Relaxed structures: amorphous Si52Mg25P23 oxide

A learned potential made each cell by melting and quenching, and DFT then relaxed it at 0 K.

A cell of the glass, with its volume free (Mg9O65P8Si18), relaxed in r2SCAN+rVV10:
100
Lattice="11.0743 0 0 0 11.0743 0 0 0 11.0743" pbc="T T T"
P 1.747 2.127 0.005
Si 9.556 8.976 0.08
Mg 7.282 10.669 0.184
O 2.268 0.747 0.308
Mg 5.202 5.284 0.253
O 3.504 8.757 0.263
O 3.072 3.079 0.379
O 5.659 7.211 0.388
O 8.149 8.952 0.812
O 0.654 2.634 0.87
Si 1.122 5.712 0.923
O 1.552 7.251 0.981
O 10.766 9.517 0.972
O 9.33 1.177 1.075
O 8.271 5.433 1.213
O 10.812 5.496 1.626
Si 2.669 8.257 1.557
O 4.349 0.357 1.822
P 3.191 3.702 1.835
O 2.217 4.891 1.837
Mg 6.772 8.063 1.811
O 6.838 0.294 1.962
O 4.589 4.303 1.993
O 1.974 9.558 2.229
Si 9.431 5.084 2.307
Si 0.36 9.962 2.362
Mg 10.444 1.976 2.518
O 5.478 9.326 2.499
Mg 2.531 0.607 2.586
P 5.576 10.831 2.567
O 0.521 0.432 2.674
O 3.452 7.45 2.724
O 9.344 3.586 2.812
O 2.877 2.683 2.897
O 7.218 7.461 3.53
O 9.296 6.123 3.596
O 10.795 9.085 3.567
Mg 5.46 4.199 3.904
O 5.474 0.181 4.087
O 7.205 4.997 4.175
P 7.889 6.351 4.239
Si 3.655 7.613 4.325
O 6.446 2.618 4.451
O 2.717 0.599 4.587
Mg 8.385 3.269 4.556
O 10.145 2.004 4.734
O 4.909 6.616 4.806
O 3.656 9.138 4.781
Mg 2.725 2.583 5.044
Si 6.089 1.239 5.176
O 1.033 3.507 5.19
O 3.958 4.212 5.245
O 2.597 6.682 5.249
Si 10.864 9.363 5.172
Si 2.747 10.321 5.468
O 9.904 10.618 5.511
O 1.288 9.642 5.623
O 7.518 0.719 5.73
P 10.761 3.025 5.701
Si 3.843 5.724 5.749
O 8.058 6.675 5.743
O 9.659 4.033 5.95
O 10.231 8.096 5.969
Si 8.543 10.749 6.34
O 5.06 1.409 6.416
O 7.871 9.27 6.381
Si 8.737 7.912 6.554
O 3.345 10.611 6.944
O 2.728 2.098 7.174
O 0.087 2.373 7.169
O 4.239 5.982 7.342
Si 3.928 0.942 7.527
O 8.879 0.191 7.859
Si 1.464 2.741 7.973
O 1.656 4.351 8.022
O 8.697 7.585 8.119
O 10.823 6.133 8.439
O 0.205 10.613 8.517
O 2.288 6.8 8.641
P 3.808 6.473 8.747
Si 1.172 5.603 8.905
P 9.965 11.06 8.953
O 4.236 0.911 9.058
O 4.553 7.79 9.082
Si 9.505 6.696 9.182
O 1.52 2.307 9.562
O 9.988 1.364 9.727
O 8.55 5.529 9.673
O 4.016 5.447 9.803
O 9.22 10.099 9.964
O 7.569 1.307 10.368
O 9.998 7.605 10.431
O 1.141 5.206 10.472
O 5.645 9.819 10.531
Si 4.945 8.388 10.621
Mg 4.13 0.126 10.801
O 6.533 4.149 10.76
P 8.896 1.788 10.856
O 9.075 3.324 10.853
Si 8.013 4.596 10.877

A cell of the glass, with its volume free (Mg8O64P8Si18), relaxed in r2SCAN+rVV10:
98
Lattice="11.1763 0 0 0 11.1763 0 0 0 11.1763" pbc="T T T"
Si 4.509 9.054 0.012
O 6.149 8.97 0.108
O 7.388 1.489 0.272
O 4.083 10.64 0.274
O 8.659 3.775 0.409
Si 7.217 3.017 0.575
O 1.187 1.216 0.688
O 8.495 9.839 0.704
Si 9.963 9.094 0.993
Si 10.138 3.996 1.057
O 11.031 10.323 1.145
O 3.965 8.175 1.261
Si 6.969 9.623 1.35
Si 4.618 0.324 1.546
O 4.74 1.931 1.483
O 6.111 10.914 1.827
O 10.674 2.734 1.995
O 10.033 5.32 1.957
O 6.693 3.475 2.07
O 9.863 7.975 2.092
Si 0.871 1.894 2.155
O 2.042 3.007 2.449
Si 5.406 2.777 2.711
O 7.132 8.831 2.735
O 3.618 0.176 2.809
Si 3.5 8.288 2.803
O 2.177 9.267 2.831
Si 10.203 6.609 2.895
O 1.041 0.664 3.198
O 4.243 3.847 3.215
O 0.526 6.614 3.445
O 3.099 6.844 3.354
Si 2.258 10.764 3.459
P 2.82 3.464 3.728
O 4.705 8.864 3.73
O 5.84 1.888 3.985
O 9.134 6.492 4.097
Si 6.255 9.177 4.082
O 2.116 4.693 4.266
Si 1.874 6.349 4.291
O 10.523 9.432 4.267
O 6.359 10.732 4.575
O 2.868 2.375 4.725
O 2.487 10.53 5.032
P 6.168 0.962 5.226
O 6.931 8.29 5.202
Si 9.365 6.37 5.68
P 10.38 9.209 5.697
O 7.451 1.41 5.838
O 1.829 6.895 5.756
O 10.289 5.066 5.952
O 4.971 0.95 6.134
O 10.241 7.702 6.174
O 9.16 9.929 6.34
Mg 3.44 2.042 6.532
O 0.438 2.774 6.547
O 7.997 6.363 6.502
O 0.432 9.661 6.543
Si 1.928 10.288 6.5
Si 6.876 7.553 6.655
O 1.771 0.712 7.031
O 5.431 7.093 6.983
Si 10.713 4.047 7.149
O 3.425 3.724 7.422
O 10.396 0.816 7.505
Mg 1.322 6.483 7.525
O 2.822 9.422 7.495
P 0.492 1.56 7.584
Mg 8.277 1.844 7.571
O 7.397 8.663 7.76
Si 8.519 9.806 7.856
O 9.473 3.457 7.973
Mg 4.084 7.843 7.966
O 0.477 4.864 8.178
O 3.129 6.112 8.241
O 6.726 2.85 8.421
O 8.035 11.17 8.53
P 3.642 4.691 8.564
O 5.195 4.875 8.762
O 9.75 9.209 8.799
O 0.985 2.067 8.902
O 0.724 7.898 8.871
O 9.716 6.689 9.119
P 6.486 4.095 9.223
O 7.56 5.123 9.248
Mg 2.114 9.253 9.32
P 10.446 7.944 9.363
Mg 9.428 4.786 9.535
Mg 1.2 3.78 9.722
O 3.874 8.578 9.811
O 3.041 4.218 9.863
O 1.16 10.578 10.191
Mg 8.392 0.328 10.415
O 10.233 0.765 10.612
O 6.15 3.72 10.714
O 10.968 4.268 10.893
O 10.514 8.27 10.879
P 0.296 0.141 11.142

A cell of the glass, with its volume free (Mg9O65P8Si18), relaxed in r2SCAN+rVV10:
100
Lattice="11.2119 0 0 0 11.2119 0 0 0 11.2119" pbc="T T T"
P 1.041 8.762 0.083
O 2.844 5.273 0.284
Si 10.975 0.03 0.471
O 10.95 9.587 0.465
O 2.696 2.73 0.584
O 6.97 1.039 0.673
P 3.534 4.104 0.89
O 9.543 0.44 1.048
O 8.09 7.387 1.218
O 0.989 0.555 1.337
O 1.836 8.508 1.315
P 6.716 1.517 2.118
O 6.984 3.028 2.09
O 3.903 4.164 2.327
Si 9.273 0.201 2.638
O 5.408 1.053 2.644
Si 7.457 6.924 2.669
O 5.944 7.481 2.716
O 7.464 5.352 2.837
Si 1.025 0.818 2.961
O 7.9 0.99 2.997
O 8.875 9.892 2.965
O 9.546 3.669 3.055
Si 7.983 3.859 3.164
Mg 2.163 9.023 3.15
O 1.371 2.343 3.251
O 10.642 0.585 3.392
O 2.073 10.946 3.543
O 4.046 9.111 3.587
Mg 2.933 3.327 3.737
O 3.615 6.601 3.81
O 8.382 7.543 3.848
Si 4.807 7.729 3.839
Mg 4.338 11.07 3.873
Mg 0.035 3.673 3.951
O 1.711 4.818 4.271
Si 8.911 8.999 4.307
O 7.379 3.32 4.589
O 1.291 7.476 4.6
Si 2.336 6.202 4.707
O 4.007 2.069 4.829
O 10.46 8.949 4.752
O 5.616 10.681 5.25
O 5.56 7.5 5.264
O 8.042 9.573 5.529
O 9.256 1.743 5.723
O 0.259 2.915 5.716
Si 0.292 8.222 5.742
O 0.249 0.445 5.908
Si 8.274 3.119 5.928
O 3.016 0.213 6.069
P 3.716 1.598 6.219
O 9.199 4.355 6.19
Si 6.707 10.181 6.243
P 10.707 1.796 6.323
O 2.817 6.179 6.288
O 1.386 9.331 6.267
Si 1.521 10.898 6.567
O 10.773 7.327 6.841
Si 6.073 7.382 6.777
O 2.676 2.536 6.882
Mg 9.22 5.995 7.039
O 4.92 1.494 7.136
O 7.229 2.75 7.129
O 7.421 6.679 7.145
O 7.168 0.104 7.318
O 6.23 8.954 7.325
P 3.415 6.102 7.71
O 4.775 6.814 7.673
Si 6.483 1.49 7.755
O 10.614 1.737 7.807
O 3.736 4.594 7.965
O 1.673 0.033 8.14
Si 2.706 3.348 8.324
O 10.807 9.63 8.619
O 2.475 6.609 8.733
O 9.971 5.839 8.892
Mg 10.482 7.789 8.944
O 1.35 3.824 8.986
Si 0.69 10.563 9.214
O 3.458 2.277 9.253
Mg 6.888 8.733 9.267
O 6.358 1.565 9.357
Mg 11.043 2.574 9.418
O 9.407 3.522 9.79
O 8.741 7.988 10.045
P 9.753 4.939 10.132
O 0.051 0.59 10.167
Mg 1.432 5.668 10.218
O 6.434 10.235 10.222
O 1.724 9.775 10.295
O 6.497 7.142 10.446
O 0.608 7.544 10.513
Si 6.113 0.492 10.582
Si 3.903 2.206 10.783
O 8.46 5.562 10.856
P 7.91 7.041 10.92
O 10.958 5.021 11.03
O 4.559 0.785 11.055
O 4.765 3.58 11.208

A cell of the glass, with its volume free (Mg9O65P8Si18), relaxed in r2SCAN+rVV10:
100
Lattice="10.9922 0 0 0 10.9922 0 0 0 10.9922" pbc="T T T"
Si 5.672 4.715 0.033
O 4.596 5.925 0.007
Si 1.869 8.535 0.033
O 5.055 9.246 0.04
O 1.114 1.287 0.06
Si 2.459 0.407 0.239
Si 3.004 5.916 0.211
P 8.554 1.864 0.356
O 9.556 9.964 0.419
O 7.331 9.087 0.736
O 9.594 2.64 1.193
O 8.178 0.748 1.487
O 6.215 4.705 1.604
O 2.214 8.536 1.605
Mg 0.528 2.137 1.746
Mg 9.786 4.719 1.692
Si 8.373 10.068 1.679
O 2.583 5.892 1.766
O 8.273 6.182 1.843
O 2.536 0.13 1.871
Mg 5.51 8.927 1.947
O 0.706 3.993 2.23
O 5.849 7.08 2.234
P 6.865 5.977 2.283
Si 2.345 9.726 2.671
O 9.516 9.778 2.816
Si 1.672 5.108 2.897
O 7.037 9.936 2.93
Mg 8.991 2.003 3.16
O 10.738 1.059 3.259
O 8.837 3.9 3.306
O 3.773 9.378 3.419
O 0.557 6.215 3.481
O 1.067 9.761 3.622
O 6.829 5.555 3.819
Si 10.616 10.523 3.765
O 2.753 4.564 3.969
Mg 4.494 5.474 4.28
Si 8.218 4.802 4.456
Si 7.034 9.462 4.501
O 8.19 1.423 4.746
O 5.763 8.496 4.676
Si 4.17 8.506 4.789
O 3.587 7.066 4.893
O 8.269 8.502 4.851
O 9.35 5.81 4.966
Si 10.914 6.261 4.99
O 10.096 10.258 5.305
O 6.756 10.645 5.598
O 7.533 4.088 5.695
O 10.731 7.765 5.673
O 4.792 4.334 5.835
Si 9.516 8.831 5.837
P 7.346 1.084 5.931
O 0.917 5.473 5.948
O 6.083 2.023 5.989
Mg 2.607 4.217 5.97
O 1.632 10.748 5.993
O 3.807 9.498 6.069
O 2.495 2.185 6.178
Si 6.12 3.636 6.373
P 1.861 1.09 6.936
P 2.551 9.801 6.898
O 7.996 1.08 7.276
O 8.809 8.831 7.315
Mg 1.394 6.601 7.502
O 1.96 8.588 7.494
O 0.628 1.369 7.691
O 2.868 0.072 7.822
O 6.531 4.046 7.913
O 2.516 4.984 7.881
O 7.768 6.509 8.021
Si 8.109 8.003 8.51
O 5.341 1.724 8.642
O 10.866 6.151 8.635
O 9.05 4.368 8.747
Si 7.549 5.034 8.679
Mg 7.188 1.446 9.033
O 2.858 2.623 9.021
O 0.407 3.735 9.09
Si 2.067 4.026 9.073
O 6.715 8.519 9.238
O 10.669 10.058 9.2
Mg 10.948 1.009 9.442
P 10.392 4.934 9.379
Si 4.306 2.183 9.706
O 9.141 8.105 9.773
O 6.842 10.84 10.042
O 9.166 1.322 10.073
O 6.924 5.228 10.146
P 10.154 9.165 10.267
O 2.541 7.247 10.371
O 2.262 9.978 10.445
O 2.277 4.658 10.539
P 6.425 9.491 10.454
O 4.836 3.43 10.626
O 3.838 1.079 10.819
O 10.184 5.133 10.837
O 7.315 2.582 10.948
O 0.265 8.28 10.887

A cell of the glass, with its volume free (Mg8O64P8Si18), relaxed in r2SCAN+rVV10:
98
Lattice="10.9675 0 0 0 10.9675 0 0 0 10.9675" pbc="T T T"
O 10.551 1.214 0.123
O 8.094 6.075 0.123
Si 5.763 2.476 0.444
Si 0.496 4.878 0.438
Mg 8.382 4.155 0.83
O 2.02 5.44 0.846
O 1.491 10.502 0.83
O 6.417 3.703 1.166
P 2.079 6.96 1.249
Mg 9.508 6.954 1.231
Si 4.784 10.764 1.414
O 5.386 1.289 1.458
O 10.275 5.09 1.478
O 3.475 7.26 1.825
O 9.015 8.744 1.805
O 1.886 1.73 2.04
P 1.926 0.167 2.078
O 0.885 7.254 2.095
O 9.003 2.915 2.248
O 5.8 9.798 2.174
O 3.421 10.773 2.362
O 3.707 3.419 2.468
P 2.386 2.969 2.981
O 1.279 3.949 2.963
Mg 5.568 3.893 3.007
O 5.485 5.927 3.196
O 8.819 6.609 3.179
Mg 10.894 5.35 3.336
Si 4.24 6.907 3.322
Si 8.698 8.244 3.267
O 1.112 10.692 3.31
P 8.708 3.266 3.665
O 7.439 4.11 3.756
Si 5.84 9.422 3.756
O 4.644 8.342 3.99
O 7.219 8.593 3.976
O 3.025 6.255 4.16
Mg 7.249 5.974 4.252
O 8.495 1.906 4.423
O 2.507 2.307 4.381
O 9.8 4.048 4.416
O 9.733 8.689 4.449
O 5.45 2.666 4.564
O 1.772 8.491 4.572
O 5.61 10.789 4.631
Si 1.421 10.011 4.789
O 0.529 6.182 5.023
Si 1.909 6.968 5.11
Si 5.532 1.291 5.37
O 2.613 10.866 5.413
Si 2.624 1.474 5.785
Si 9.722 9.555 5.77
O 0.198 10.266 5.814
O 8.551 10.627 5.788
Si 8.398 1.259 5.913
Mg 10.089 5.268 6.005
O 8.465 6.364 5.98
O 6.129 5.433 6.054
O 4.164 1.564 6.31
Mg 5.072 3.818 6.301
O 6.843 1.394 6.367
O 2.548 7.109 6.599
O 1.38 1.927 6.688
O 9.594 1.844 6.803
O 3.447 4.588 6.888
Si 7.183 6.253 6.911
O 9.554 8.655 7.147
O 6.432 7.794 7.243
Si 0.008 2.575 7.338
O 10.851 4.133 7.29
Si 3.164 5.955 7.56
O 5.649 3.108 8.049
O 4.488 6.7 8.342
O 7.582 5.801 8.436
P 5.465 7.858 8.448
O 4.741 9.19 8.516
O 0.394 7.907 8.607
P 10.013 8.7 8.613
O 4.861 0.768 8.713
O 2.16 5.904 8.835
O 0.116 2.003 8.898
P 5.404 2.153 9.13
O 2.457 10.575 9.102
O 10.236 10.044 9.165
Si 3.99 10.468 9.34
O 8.966 7.886 9.407
Si 1.188 6.888 9.588
Si 7.763 6.765 9.722
O 6.334 7.669 9.724
Mg 0.776 0.008 10.024
O 6.641 1.893 10.086
O 9.291 3.318 10.25
P 10.519 2.469 10.307
O 4.492 2.71 10.315
O 0.027 6.03 10.306
O 0.751 3.419 10.795
O 2.004 7.691 10.808
O 4.481 10.287 10.883

A cell of the glass, with its volume free (Mg9O65P8Si18), relaxed in r2SCAN+rVV10:
100
Lattice="11.1973 0 0 0 11.1973 0 0 0 11.1973" pbc="T T T"
O 7.309 5.875 0.136
Si 8.992 8.356 0.073
Si 5.179 10.447 0.083
O 6.035 2.969 0.413
O 10.028 7.151 0.389
O 8.11 1.627 0.462
O 0.013 0.564 0.648
O 0.781 9.346 0.75
O 6.627 10.449 0.844
P 10.88 10.32 0.885
O 4.019 10.013 1.065
Mg 1.754 7.702 1.247
P 7.263 2.51 1.318
O 7.997 8.416 1.339
O 7.964 3.939 1.507
P 7.416 5.418 1.602
O 1.393 3.206 1.672
O 10.876 4.97 1.702
O 2.072 5.654 1.673
Si 10.188 6.449 1.875
Mg 0.914 1.443 2.137
Si 7.021 9.458 2.114
P 1.131 4.582 2.162
O 6.105 5.625 2.246
Mg 4.054 5.95 2.205
O 10.159 10.182 2.235
O 8.612 6.09 2.309
O 3.368 7.779 2.412
Si 4.066 9.227 2.561
O 6.842 2.069 2.673
O 11.138 7.408 2.692
O 5.676 8.829 2.691
O 3.89 4.189 3.019
O 7.831 10.093 3.33
O 3.484 10.21 3.628
O 1.04 4.597 3.742
Si 9.373 10.545 3.654
O 9.286 0.909 3.905
O 1.022 1.143 3.988
P 4.041 3.5 4.332
O 3.97 2.018 4.372
Mg 7.776 2.003 4.457
Mg 2.748 0.452 4.61
O 9.187 3.39 4.57
Mg 10.697 7.788 4.558
O 10.05 5.989 4.808
O 10.1 9.652 4.753
Mg 10.668 1.962 4.871
O 5.398 3.989 4.966
O 7.517 5.384 5.168
Si 1.454 4.571 5.312
Si 9.078 4.837 5.27
O 3.018 4.128 5.35
Si 6.195 5.004 5.951
O 0.588 3.394 6.1
O 0.658 8.296 6.075
O 1.36 5.856 6.237
Mg 0.301 10.212 6.196
O 10.351 0.852 6.45
O 6.972 1.812 6.403
O 2.355 10.859 6.429
O 5.435 6.321 6.488
O 9.183 4.48 6.882
Si 0.68 7.091 7.101
O 4.672 2.351 7.313
O 6.437 4.084 7.315
P 6.217 2.551 7.44
O 10.355 6.715 7.587
Si 0.768 3.279 7.763
O 6.157 8.569 7.784
O 4.783 10.602 7.758
Si 5.418 7.09 7.917
Si 3.066 10.724 7.855
P 10.531 0.709 7.968
O 2.349 3.491 8.015
Si 9.87 5.268 8.088
O 11.13 10.541 8.177
O 0.426 1.821 8.308
Si 3.457 2.435 8.447
O 3.955 7.274 8.438
O 1.432 7.259 8.489
O 11.153 4.399 8.566
P 5.87 9.871 8.579
O 2.951 0.941 8.675
O 9.353 1.079 8.813
O 2.67 9.516 8.822
O 7.093 10.656 8.868
O 6.52 2.247 8.967
O 6.347 6.28 8.964
O 8.832 5.399 9.316
Si 2.682 7.929 9.261
O 4.165 3.023 9.789
Si 7.683 6.375 9.828
O 8.175 7.928 9.943
O 5.244 9.436 9.962
Mg 8.364 0.292 10.195
Si 5.47 2.235 10.282
O 5.083 0.731 10.648
O 2.712 7.591 10.783
O 9.655 9.878 11.05
